Relaxed structures from a DFT study of these cases:
- RuO4 adsorbed on a full inhibitor layer of ethanol (bound by EtOH → C2H5O* + ½ H2; 6.7 per nm²) on bare TiN(100)
- the reaction RuO4 → RuO3* + O* at a full inhibitor layer of ethanol (bound by EtOH → C2H5O* + ½ H2; 6.7 per nm²) on bare TiN(100)
- RuO4 adsorbed on a full inhibitor layer of ethanol (bound by EtOH → C2H5O* + ½ H2; 6.7 per nm²), less one molecule per cell, on bare TiN(100)

They can include metastable forms and reference structures, such as a clean host or a free molecule. Learned potentials proposed many of the starting structures, and made any amorphous part.

A slab (C24H60N80O16RuTi80), relaxed in r2SCAN+rVV10 with the first 80 atoms held:
261
Lattice="13.3585 0 0 0 13.3585 0 0 0 27.5" pbc="T T F"
N 0 0 6
N 6.679 0 6
Ti 4.676 0.668 6
Ti 11.355 0.668 6
N 2.672 1.336 6
N 9.351 1.336 6
Ti 0.668 2.004 6
Ti 7.347 2.004 6
N 5.343 2.672 6
N 12.023 2.672 6
Ti 3.34 3.34 6
Ti 10.019 3.34 6
N 1.336 4.008 6
N 8.015 4.008 6
Ti 6.011 4.676 6
Ti 12.691 4.676 6
N 4.008 5.343 6
N 10.687 5.343 6
Ti 2.004 6.011 6
Ti 8.683 6.011 6
N 0 6.679 6
N 6.679 6.679 6
Ti 4.676 7.347 6
Ti 11.355 7.347 6
N 2.672 8.015 6
N 9.351 8.015 6
Ti 0.668 8.683 6
Ti 7.347 8.683 6
N 5.343 9.351 6
N 12.023 9.351 6
Ti 3.34 10.019 6
Ti 10.019 10.019 6
N 1.336 10.687 6
N 8.015 10.687 6
Ti 6.011 11.355 6
Ti 12.691 11.355 6
N 4.008 12.023 6
N 10.687 12.023 6
Ti 2.004 12.691 6
Ti 8.683 12.691 6
Ti 0 0 8.112
Ti 6.679 0 8.112
N 4.676 0.668 8.112
N 11.355 0.668 8.112
Ti 2.672 1.336 8.112
Ti 9.351 1.336 8.112
N 0.668 2.004 8.112
N 7.347 2.004 8.112
Ti 5.343 2.672 8.112
Ti 12.023 2.672 8.112
N 3.34 3.34 8.112
N 10.019 3.34 8.112
Ti 1.336 4.008 8.112
Ti 8.015 4.008 8.112
N 6.011 4.676 8.112
N 12.691 4.676 8.112
Ti 4.008 5.343 8.112
Ti 10.687 5.343 8.112
N 2.004 6.011 8.112
N 8.683 6.011 8.112
Ti 0 6.679 8.112
Ti 6.679 6.679 8.112
N 4.676 7.347 8.112
N 11.355 7.347 8.112
Ti 2.672 8.015 8.112
Ti 9.351 8.015 8.112
N 0.668 8.683 8.112
N 7.347 8.683 8.112
Ti 5.343 9.351 8.112
Ti 12.023 9.351 8.112
N 3.34 10.019 8.112
N 10.019 10.019 8.112
Ti 1.336 10.687 8.112
Ti 8.015 10.687 8.112
N 6.011 11.355 8.112
N 12.691 11.355 8.112
Ti 4.008 12.023 8.112
Ti 10.687 12.023 8.112
N 2.004 12.691 8.112
N 8.683 12.691 8.112
Ti 4.67 0.641 10.223
Ti 11.349 0.678 10.217
N 9.347 1.333 10.245
Ti 0.669 2.008 10.216
Ti 7.347 2.003 10.232
N 5.346 2.673 10.247
Ti 3.342 3.331 10.225
Ti 10.024 3.368 10.22
N 1.333 4.02 10.239
Ti 12.652 4.647 10.212
Ti 6.022 4.71 10.226
Ti 2.042 6.038 10.217
Ti 8.676 5.972 10.225
N 0.003 6.669 10.235
Ti 4.669 7.317 10.222
Ti 11.35 7.36 10.224
N 9.349 8.013 10.25
Ti 0.669 8.684 10.216
Ti 7.35 8.684 10.23
N 5.347 9.351 10.245
Ti 3.344 10.009 10.219
Ti 10.025 10.046 10.223
N 1.333 10.699 10.235
Ti 12.648 11.325 10.211
Ti 6.02 11.391 10.225
Ti 8.673 12.647 10.226
Ti 2.045 12.719 10.21
N 0.003 13.348 10.234
N 6.682 0.005 10.263
N 2.675 1.342 10.254
N 12.019 2.666 10.252
N 8.013 4 10.262
N 4.011 5.336 10.266
N 10.684 5.351 10.263
N 6.683 6.685 10.262
N 2.675 8.02 10.253
N 12.019 9.345 10.257
N 8.012 10.679 10.267
N 4.011 12.016 10.264
N 10.682 12.028 10.264
Ti -0.001 0.014 12.2
Ti 9.353 1.338 12.214
Ti 5.342 2.67 12.218
Ti 1.329 3.992 12.22
Ti 0.001 6.7 12.203
Ti 9.357 8.019 12.221
Ti 5.341 9.348 12.212
Ti 1.338 10.674 12.205
N 4.672 0.683 12.313
N 11.361 0.674 12.287
N 0.667 2.001 12.288
N 7.347 1.999 12.308
N 3.333 3.33 12.309
N 10.024 3.322 12.303
N 6.019 4.663 12.307
N 12.702 4.677 12.29
N 1.986 6.014 12.322
N 8.685 6.019 12.309
N 4.672 7.362 12.309
N 11.363 7.361 12.317
N 0.669 8.685 12.293
N 7.347 8.683 12.302
N 3.335 10.01 12.305
N 10.025 10.005 12.324
N 6.007 11.343 12.3
N 12.705 11.362 12.305
N 1.984 12.69 12.307
N 8.679 12.697 12.303
Ti 3.987 5.354 12.548
Ti 3.989 12.029 12.547
Ti 2.666 1.347 12.578
Ti 12.026 2.66 12.589
Ti 8.013 3.996 12.607
Ti 10.709 5.334 12.553
Ti 6.697 6.674 12.576
Ti 2.669 8.029 12.583
Ti 12.031 9.352 12.583
Ti 8.003 10.673 12.625
Ti 10.697 12.021 12.554
Ti 6.69 13.355 12.591
O 3.963 11.872 14.349
O 6.647 0.103 14.389
O 2.513 1.292 14.379
O 12.103 2.665 14.366
O 8.073 3.883 14.383
O 4.014 5.178 14.354
O 10.74 5.485 14.354
O 6.66 6.806 14.375
O 2.555 8.003 14.387
O 12.237 9.463 14.387
O 7.961 10.646 14.393
O 10.68 12.252 14.354
H 10.524 0.912 14.691
H 4.412 3.21 14.751
H 0.104 4.921 14.788
H 1.255 3.535 14.875
H 10.537 7.45 14.873
H 0.811 9.894 14.927
H 4.194 9.915 14.902
H 0.647 0.766 15.048
H 6.303 8.7 15.043
H 13.017 11.261 14.97
H 4.926 7.574 15.131
H 9.103 13.291 15.135
C 10.202 13.318 15.145
H 6.243 1.93 15.206
C 4.615 4.21 15.178
H 5.7 4.377 15.172
H 2.019 6.203 15.171
H 0.757 7.462 15.211
C 13.136 10.191 15.192
H 1.907 12.868 15.159
C 1.709 0.581 15.293
H 4.924 0.74 15.279
H 9.166 6.384 15.29
C 10.263 6.454 15.258
C 1.835 7.266 15.35
C 6.01 7.665 15.281
C 4.437 10.924 15.27
H 5.528 11.023 15.322
C 6.009 0.87 15.383
H 8.539 2.196 15.432
C 0.427 4.06 15.376
C 8.662 3.285 15.516
H 9.735 3.502 15.496
C 12.608 3.135 15.589
H 10.164 9.901 15.628
C 8.153 10.631 15.778
H 8.938 8.644 15.86
H 11.81 3.664 16.117
C 9.24 9.651 16.148
H 8.398 11.644 16.108
H 12.888 2.272 16.204
H 0.795 4.419 16.338
H 7.207 10.354 16.263
H 11.838 13.252 16.548
H 2.991 4.047 16.59
C 4.061 4.248 16.587
C 10.865 6.272 16.637
H 11.956 6.32 16.589
H 2.724 11.006 16.575
C 3.808 11.118 16.634
C 10.746 13.251 16.556
C 1.998 0.999 16.718
C 6.375 7.34 16.715
C 12.894 9.945 16.667
C 6.472 0.47 16.77
H 6.974 3.52 16.847
C 8.03 3.789 16.795
C 2.259 7.638 16.754
H 7.542 0.651 16.9
H 3.058 0.856 16.94
H 1.752 2.048 16.888
H 8.11 4.875 16.854
H 3.322 7.431 16.891
H 7.447 7.45 16.888
H 12.946 8.88 16.9
H 6.278 12.77 16.95
H 4.229 5.223 17.047
H 6.097 6.315 16.957
H 2.084 8.696 16.952
H 11.914 10.319 16.959
H 4.029 12.11 17.03
H 10.419 0.762 17.133
H 10.581 5.314 17.076
H 10.411 12.347 17.068
H 4.549 3.49 17.204
H 9.416 9.661 17.227
H 10.52 7.067 17.303
H 4.19 10.372 17.336
H 0.286 10.469 17.264
H 1.409 0.403 17.418
H 5.848 8.011 17.398
H 5.939 1.049 17.526
H 1.699 7.05 17.484
H 8.547 3.358 17.654
O 10.746 2.937 18.353
O 0.018 3.827 18.559
O 12.783 1.12 18.855
Ru 12.236 2.706 19.167
O 12.028 2.94 20.835

A slab (C24H60N80O16RuTi80), relaxed in r2SCAN+rVV10 with the first 80 atoms held:
261
Lattice="13.3585 0 0 0 13.3585 0 0 0 27.5" pbc="T T F"
N 0 0 6
N 6.679 0 6
Ti 4.676 0.668 6
Ti 11.355 0.668 6
N 2.672 1.336 6
N 9.351 1.336 6
Ti 0.668 2.004 6
Ti 7.347 2.004 6
N 5.343 2.672 6
N 12.023 2.672 6
Ti 3.34 3.34 6
Ti 10.019 3.34 6
N 1.336 4.008 6
N 8.015 4.008 6
Ti 6.011 4.676 6
Ti 12.691 4.676 6
N 4.008 5.343 6
N 10.687 5.343 6
Ti 2.004 6.011 6
Ti 8.683 6.011 6
N 0 6.679 6
N 6.679 6.679 6
Ti 4.676 7.347 6
Ti 11.355 7.347 6
N 2.672 8.015 6
N 9.351 8.015 6
Ti 0.668 8.683 6
Ti 7.347 8.683 6
N 5.343 9.351 6
N 12.023 9.351 6
Ti 3.34 10.019 6
Ti 10.019 10.019 6
N 1.336 10.687 6
N 8.015 10.687 6
Ti 6.011 11.355 6
Ti 12.691 11.355 6
N 4.008 12.023 6
N 10.687 12.023 6
Ti 2.004 12.691 6
Ti 8.683 12.691 6
Ti 0 0 8.112
Ti 6.679 0 8.112
N 4.676 0.668 8.112
N 11.355 0.668 8.112
Ti 2.672 1.336 8.112
Ti 9.351 1.336 8.112
N 0.668 2.004 8.112
N 7.347 2.004 8.112
Ti 5.343 2.672 8.112
Ti 12.023 2.672 8.112
N 3.34 3.34 8.112
N 10.019 3.34 8.112
Ti 1.336 4.008 8.112
Ti 8.015 4.008 8.112
N 6.011 4.676 8.112
N 12.691 4.676 8.112
Ti 4.008 5.343 8.112
Ti 10.687 5.343 8.112
N 2.004 6.011 8.112
N 8.683 6.011 8.112
Ti 0 6.679 8.112
Ti 6.679 6.679 8.112
N 4.676 7.347 8.112
N 11.355 7.347 8.112
Ti 2.672 8.015 8.112
Ti 9.351 8.015 8.112
N 0.668 8.683 8.112
N 7.347 8.683 8.112
Ti 5.343 9.351 8.112
Ti 12.023 9.351 8.112
N 3.34 10.019 8.112
N 10.019 10.019 8.112
Ti 1.336 10.687 8.112
Ti 8.015 10.687 8.112
N 6.011 11.355 8.112
N 12.691 11.355 8.112
Ti 4.008 12.023 8.112
Ti 10.687 12.023 8.112
N 2.004 12.691 8.112
N 8.683 12.691 8.112
Ti 4.67 0.641 10.223
Ti 11.349 0.678 10.216
N 9.347 1.333 10.245
Ti 0.67 2.008 10.216
Ti 7.347 2.003 10.231
N 5.346 2.673 10.247
Ti 3.342 3.331 10.225
Ti 10.024 3.368 10.22
N 1.333 4.02 10.239
Ti 12.652 4.647 10.212
Ti 6.022 4.71 10.226
Ti 2.042 6.037 10.217
Ti 8.676 5.973 10.225
N 0.003 6.669 10.235
Ti 4.669 7.317 10.222
Ti 11.35 7.36 10.224
N 9.349 8.013 10.249
Ti 0.669 8.684 10.215
Ti 7.35 8.684 10.23
N 5.347 9.351 10.245
Ti 3.343 10.009 10.219
Ti 10.025 10.046 10.223
N 1.332 10.699 10.235
Ti 12.649 11.325 10.21
Ti 6.02 11.391 10.225
Ti 8.673 12.648 10.226
Ti 2.045 12.719 10.21
N 0.003 13.348 10.234
N 6.682 0.005 10.262
N 2.675 1.342 10.254
N 12.019 2.666 10.252
N 8.012 4.001 10.262
N 4.011 5.336 10.266
N 10.684 5.351 10.262
N 6.683 6.685 10.262
N 2.675 8.02 10.253
N 12.019 9.345 10.257
N 8.012 10.679 10.266
N 4.012 12.016 10.263
N 10.682 12.028 10.264
Ti -0.001 0.015 12.2
Ti 9.354 1.338 12.215
Ti 5.342 2.67 12.218
Ti 1.329 3.991 12.22
Ti 0.001 6.7 12.203
Ti 9.357 8.019 12.221
Ti 5.341 9.348 12.212
Ti 1.338 10.673 12.205
N 4.672 0.682 12.313
N 11.362 0.674 12.285
N 0.667 2 12.288
N 7.347 1.999 12.307
N 3.333 3.33 12.309
N 10.024 3.322 12.304
N 6.019 4.663 12.308
N 12.702 4.677 12.289
N 1.986 6.014 12.323
N 8.685 6.019 12.308
N 4.673 7.361 12.31
N 11.364 7.361 12.317
N 0.669 8.685 12.293
N 7.347 8.683 12.302
N 3.335 10.01 12.305
N 10.025 10.005 12.324
N 6.008 11.342 12.3
N 12.704 11.361 12.304
N 1.984 12.689 12.307
N 8.679 12.697 12.302
Ti 3.989 12.028 12.547
Ti 2.666 1.346 12.577
Ti 12.026 2.659 12.589
Ti 8.013 3.997 12.607
Ti 10.709 5.333 12.551
Ti 3.988 5.353 12.55
Ti 6.697 6.675 12.576
Ti 2.669 8.029 12.583
Ti 12.031 9.353 12.584
Ti 8.003 10.673 12.625
Ti 10.698 12.02 12.552
Ti 6.689 13.355 12.589
O 3.964 11.869 14.349
O 6.644 0.104 14.387
O 2.513 1.291 14.378
O 12.105 2.663 14.366
O 8.073 3.884 14.385
O 4.015 5.175 14.356
O 10.74 5.485 14.353
O 6.661 6.806 14.375
O 2.555 8.005 14.387
O 12.238 9.47 14.388
O 7.963 10.647 14.394
O 10.675 12.26 14.353
H 10.485 0.923 14.65
H 4.416 3.207 14.748
H 0.101 4.925 14.782
H 1.256 3.542 14.86
H 10.513 7.451 14.857
H 0.813 9.906 14.921
H 4.189 9.91 14.9
H 13.02 11.275 14.946
H 0.647 0.761 15.045
H 4.931 7.571 15.14
H 6.31 8.694 15.06
H 9.079 13.288 15.109
C 10.177 13.333 15.121
H 6.241 1.929 15.211
C 4.617 4.205 15.179
H 5.701 4.374 15.173
H 2.019 6.208 15.178
H 0.758 7.468 15.215
C 13.138 10.208 15.184
H 1.907 12.864 15.151
C 1.71 0.576 15.289
H 4.92 0.741 15.274
H 9.166 6.368 15.302
C 10.261 6.454 15.254
C 6.015 7.658 15.289
C 4.437 10.919 15.268
H 5.528 11.013 15.318
C 6.004 0.868 15.382
H 8.537 2.183 15.411
C 0.429 4.064 15.367
C 1.836 7.272 15.353
C 8.675 3.269 15.502
H 9.75 3.475 15.465
C 12.616 3.134 15.587
H 10.164 9.891 15.629
C 8.158 10.635 15.779
H 8.929 8.643 15.869
H 11.818 3.658 16.12
H 8.41 11.647 16.105
H 12.903 2.271 16.198
C 9.239 9.649 16.152
H 0.804 4.422 16.327
H 7.21 10.366 16.266
C 10.719 13.306 16.534
H 11.811 13.32 16.528
H 2.992 4.033 16.59
C 4.062 4.238 16.587
C 10.886 6.295 16.626
H 11.975 6.359 16.558
H 2.727 11.008 16.578
C 3.812 11.114 16.634
C 1.998 0.986 16.717
C 6.383 7.318 16.719
C 12.897 9.984 16.662
C 6.462 0.459 16.768
C 8.073 3.766 16.799
C 2.262 7.648 16.756
H 7.532 0.633 16.9
H 3.057 0.844 16.938
H 1.748 2.033 16.895
H 7.015 3.509 16.867
H 8.168 4.85 16.871
H 6.106 6.289 16.949
H 3.326 7.446 16.891
H 7.454 7.428 16.892
H 12.94 8.923 16.91
H 6.261 12.76 16.943
H 4.227 5.212 17.05
H 2.082 8.705 16.953
H 11.922 10.373 16.952
H 4.038 12.104 17.031
H 10.381 0.825 17.092
H 10.626 5.336 17.079
H 10.395 12.409 17.065
H 4.551 3.479 17.203
H 9.416 9.663 17.23
H 0.297 10.509 17.248
H 10.54 7.091 17.289
H 4.191 10.365 17.334
H 1.41 0.382 17.412
H 5.855 7.98 17.41
H 5.929 1.039 17.526
H 1.706 7.058 17.489
H 8.601 3.32 17.643
O 10.845 3.047 18.412
O 0.189 3.72 18.548
O 12.752 1.064 18.804
Ru 12.339 2.68 19.167
O 12.202 2.886 20.845

A slab (C24H60N80O16RuTi80), relaxed in r2SCAN+rVV10 with the first 80 atoms held:
261
Lattice="13.3585 0 0 0 13.3585 0 0 0 27.5" pbc="T T F"
N 0 0 6
N 6.679 0 6
Ti 4.676 0.668 6
Ti 11.355 0.668 6
N 2.672 1.336 6
N 9.351 1.336 6
Ti 0.668 2.004 6
Ti 7.347 2.004 6
N 5.343 2.672 6
N 12.023 2.672 6
Ti 3.34 3.34 6
Ti 10.019 3.34 6
N 1.336 4.008 6
N 8.015 4.008 6
Ti 6.011 4.676 6
Ti 12.691 4.676 6
N 4.008 5.343 6
N 10.687 5.343 6
Ti 2.004 6.011 6
Ti 8.683 6.011 6
N 0 6.679 6
N 6.679 6.679 6
Ti 4.676 7.347 6
Ti 11.355 7.347 6
N 2.672 8.015 6
N 9.351 8.015 6
Ti 0.668 8.683 6
Ti 7.347 8.683 6
N 5.343 9.351 6
N 12.023 9.351 6
Ti 3.34 10.019 6
Ti 10.019 10.019 6
N 1.336 10.687 6
N 8.015 10.687 6
Ti 6.011 11.355 6
Ti 12.691 11.355 6
N 4.008 12.023 6
N 10.687 12.023 6
Ti 2.004 12.691 6
Ti 8.683 12.691 6
Ti 0 0 8.112
Ti 6.679 0 8.112
N 4.676 0.668 8.112
N 11.355 0.668 8.112
Ti 2.672 1.336 8.112
Ti 9.351 1.336 8.112
N 0.668 2.004 8.112
N 7.347 2.004 8.112
Ti 5.343 2.672 8.112
Ti 12.023 2.672 8.112
N 3.34 3.34 8.112
N 10.019 3.34 8.112
Ti 1.336 4.008 8.112
Ti 8.015 4.008 8.112
N 6.011 4.676 8.112
N 12.691 4.676 8.112
Ti 4.008 5.343 8.112
Ti 10.687 5.343 8.112
N 2.004 6.011 8.112
N 8.683 6.011 8.112
Ti 0 6.679 8.112
Ti 6.679 6.679 8.112
N 4.676 7.347 8.112
N 11.355 7.347 8.112
Ti 2.672 8.015 8.112
Ti 9.351 8.015 8.112
N 0.668 8.683 8.112
N 7.347 8.683 8.112
Ti 5.343 9.351 8.112
Ti 12.023 9.351 8.112
N 3.34 10.019 8.112
N 10.019 10.019 8.112
Ti 1.336 10.687 8.112
Ti 8.015 10.687 8.112
N 6.011 11.355 8.112
N 12.691 11.355 8.112
Ti 4.008 12.023 8.112
Ti 10.687 12.023 8.112
N 2.004 12.691 8.112
N 8.683 12.691 8.112
Ti 4.671 0.645 10.223
Ti 11.344 0.661 10.215
N 9.352 1.335 10.24
Ti 0.666 2.029 10.205
Ti 7.357 2.007 10.221
N 5.346 2.676 10.247
N 12.015 2.658 10.231
Ti 3.324 3.325 10.231
Ti 10.034 3.379 10.229
Ti 6.046 4.705 10.214
Ti 8.672 5.984 10.237
N 13.355 6.668 10.185
Ti 4.67 7.313 10.22
N 9.343 8.017 10.242
Ti 7.321 8.686 10.212
N 5.334 9.355 10.237
Ti 3.343 10.03 10.218
Ti 10.025 10.044 10.221
N 1.336 10.704 10.233
Ti 12.657 11.325 10.207
Ti 6.027 11.388 10.219
Ti 8.68 12.649 10.214
Ti 2.055 12.746 10.197
N 0.007 13.357 10.239
N 6.686 0.008 10.261
N 2.678 1.346 10.254
N 1.329 4.01 10.253
N 8.025 4.006 10.262
Ti 12.686 4.697 10.314
N 4.007 5.332 10.26
N 10.692 5.354 10.283
Ti 1.95 6.014 10.317
N 6.681 6.685 10.26
Ti 11.408 7.327 10.271
N 2.664 8.013 10.267
Ti 0.639 8.625 10.259
N 12.02 9.342 10.26
N 8.011 10.679 10.259
N 4.016 12.022 10.262
N 10.685 12.019 10.257
Ti 0 0.014 12.196
Ti 9.341 1.321 12.205
Ti 5.361 2.665 12.209
N 11.215 7.417 12.244
Ti 9.296 8.038 12.202
N 0.727 8.834 12.237
Ti 5.333 9.336 12.206
Ti 1.35 10.734 12.195
N 11.352 0.642 12.279
N 4.689 0.685 12.312
N 0.665 1.974 12.297
N 7.361 2.012 12.29
N 3.371 3.304 12.285
N 10.023 3.328 12.31
N 12.603 4.52 12.251
N 6.03 4.672 12.329
N 2.113 5.988 12.293
N 8.699 6.028 12.313
N 4.671 7.36 12.29
N 7.32 8.688 12.316
N 3.324 10.014 12.318
N 10.014 10.002 12.298
N 6.017 11.353 12.296
N 12.71 11.37 12.289
N 1.999 12.711 12.317
N 8.689 12.697 12.299
Ti 4.051 5.356 12.406
Ti 2.592 8.046 12.39
Ti 6.703 0.011 12.545
Ti 1.298 3.947 12.471
Ti 12.066 9.256 12.535
Ti 4.035 12.023 12.529
Ti 11.964 2.632 12.578
Ti 8.04 4.022 12.571
Ti 10.833 5.438 12.564
Ti 6.667 6.694 12.602
Ti 8.013 10.693 12.579
Ti 10.717 12.005 12.562
Ti 2.684 1.319 12.679
O 1.412 4.118 14.216
O 13.327 6.447 14.189
O 12.262 9.415 14.318
O 3.974 11.917 14.339
O 6.692 0.192 14.352
O 11.992 2.478 14.376
O 8.099 3.867 14.381
O 3.791 5.397 14.373
O 6.627 6.759 14.404
O 2.536 7.837 14.374
O 7.894 10.662 14.383
O 10.662 12.12 14.352
O 2.651 1.297 14.477
O 10.82 5.678 14.463
Ti 1.742 5.947 14.576
H 8.838 6.162 14.708
H 9.87 8.448 14.734
H 0.84 9.834 14.744
H 4.378 3.488 14.831
H 4.043 9.136 14.875
H 12.356 0.559 15.001
H 8.515 1.951 14.956
H 9.879 3.094 15.042
H 4.41 7.411 15.048
H 2.593 10.589 15.041
H 4.916 0.783 15.14
H 0.348 1.701 15.108
H 6.178 2.04 15.066
H 5.596 4.75 15.097
H 6.132 9.899 15.076
C 13.192 10.066 15.13
H 13.026 11.152 15.056
C 8.805 2.983 15.225
C 4.533 4.511 15.205
C 9.781 6.29 15.232
C 3.645 8.168 15.213
H 6.309 11.632 15.216
H 10.221 0.494 15.337
C 5.986 0.973 15.279
C 12.633 1.598 15.262
C 6.85 10.693 15.324
C 3.047 11.551 15.317
H 2.243 12.296 15.341
H 8.93 12.639 15.288
H 7.735 8.121 15.413
C 10.01 12.775 15.407
C 10.094 7.74 15.543
C 6.861 7.492 15.578
H 2.02 2.786 15.695
H 6.022 8.169 15.748
C 2.619 1.876 15.766
Ru 12.682 5.779 15.768
H 11.156 7.852 15.762
H 3.637 2.173 16.028
H 9.725 5.734 16.166
O 1.208 5.893 16.279
H 9.535 8.065 16.423
H 1.214 0.418 16.572
H 7.726 5.816 16.637
C 13.11 9.614 16.575
C 6.408 0.655 16.701
C 12.255 1.9 16.7
C 8.503 3.226 16.692
C 4.109 4.601 16.655
C 3.249 8.236 16.672
H 13.354 8.553 16.664
C 7.365 10.524 16.739
H 4.432 10.602 16.664
C 3.719 11.425 16.668
C 10.491 12.231 16.735
H 7.482 0.79 16.825
H 11.172 1.961 16.804
H 3.069 4.311 16.798
C 7.024 6.625 16.809
H 2.515 9.022 16.846
H 8.006 9.648 16.83
H 10.266 11.166 16.802
H 11.569 12.364 16.839
C 2.099 0.976 16.873
H 7.427 3.279 16.869
O 11.69 5.014 16.858
H 4.263 12.337 16.904
H 12.672 2.857 17.01
H 8.968 4.144 17.044
H 4.213 5.622 17.023
H 2.805 7.298 17
H 12.108 9.779 16.971
H 7.944 11.396 17.042
H 6.168 12.984 16.956
H 6.075 6.188 17.112
H 2.85 0.271 17.214
H 0.456 10.188 17.183
H 8.91 2.411 17.295
H 4.746 3.956 17.267
H 4.129 8.442 17.286
H 12.618 1.121 17.371
H 5.895 1.314 17.407
H 6.532 10.415 17.437
H 2.987 11.242 17.457
H 7.389 7.238 17.638
H 10 12.748 17.565
H 1.823 1.608 17.72
